Relaxed point defects in Tl3Te2S4 (C2/c)

Each is one defect in a periodic cell, named by the atoms that it adds and removes. Nearby atoms may have rearranged, and its site needn't be the most stable one. Unless it was free, the lattice is the bulk crystal's, which may come from another functional.

One Te vacancy (S32Te15Tl24), relaxed in r2SCAN+rVV10:
71
Lattice="-3.2236 10.4304 6.9611 3.2236 10.4304 -6.9611 -20.5142 0 13.9161" pbc="T T T"
Tl 2.186 11.807 -4.963
S -0.327 10.172 -4.414
Te 0.275 12.826 -1.898
Tl 0.788 9.134 -1.75
S -1.984 10.144 -0.622
S -1.016 17.091 -0.456
Tl -2.481 3.977 -0.063
S -0.988 6.506 -0.112
Tl -4.558 11.679 -0.102
Tl -2.308 14.556 -0.065
S -6.107 9.154 0.239
Te -2.179 8.296 0.866
Te -2.28 18.821 0.916
S -3.629 10.785 2.73
Te -6.489 13.433 2.69
S -2.674 3.798 3.15
S -9.413 9.076 3.292
S -2.502 14.339 3.375
Tl -3.908 6.356 3.487
Tl -6.068 9.148 3.484
Tl -4.052 16.824 3.547
S -7.607 11.699 3.788
S -6.67 4.925 4.142
S -6.687 15.303 4.142
Te -10.856 7.435 4.165
Te -3.8 12.593 4.276
Tl -9.484 3.863 5.209
Tl -2.468 9.125 5.198
Tl -9.488 14.036 5.279
Te -8.148 17.852 6.132
Te -8.069 7.438 6.346
S -5.311 10.167 6.312
S -12.342 15.225 6.298
S -12.108 5.039 6.479
S -11.367 11.642 6.646
Tl -12.936 9.057 6.883
S -9.519 9.083 7.176
Tl -7.833 11.556 7.234
S -8.299 15.944 7.531
S -8.29 5.501 7.691
S -15.325 10.674 7.702
Te -12.417 13.372 7.809
Te -12.367 3.17 7.908
Tl -11.073 16.962 8.712
Tl -11.082 6.713 8.828
Te -16.723 8.273 9.678
Te -9.645 13.454 9.677
S -13.941 15.922 9.779
S -13.824 5.503 9.937
Tl -14.345 1.112 10.16
S -12.929 9.167 10.209
Tl -16.449 4.005 10.44
Tl -9.342 9.252 10.444
Tl -14.495 11.725 10.504
S -17.962 6.498 10.627
S -11.016 11.729 10.556
Tl -16.866 14.535 10.881
S -17.933 17.197 11.11
S -16.93 10.092 11.189
Te -14.048 7.422 11.306
Te -18.284 2.205 13.355
S -18.802 13.789 13.688
S -14.62 11.77 13.758
Tl -18.185 6.352 13.936
Tl -16.115 9.166 14.042
Tl -18.479 16.638 13.998
S -19.65 3.815 14.367
S -18.731 10.117 14.884
Tl -21.083 11.891 15.491
Te -19.915 8.385 16.566
S -20.159 10.228 18.056
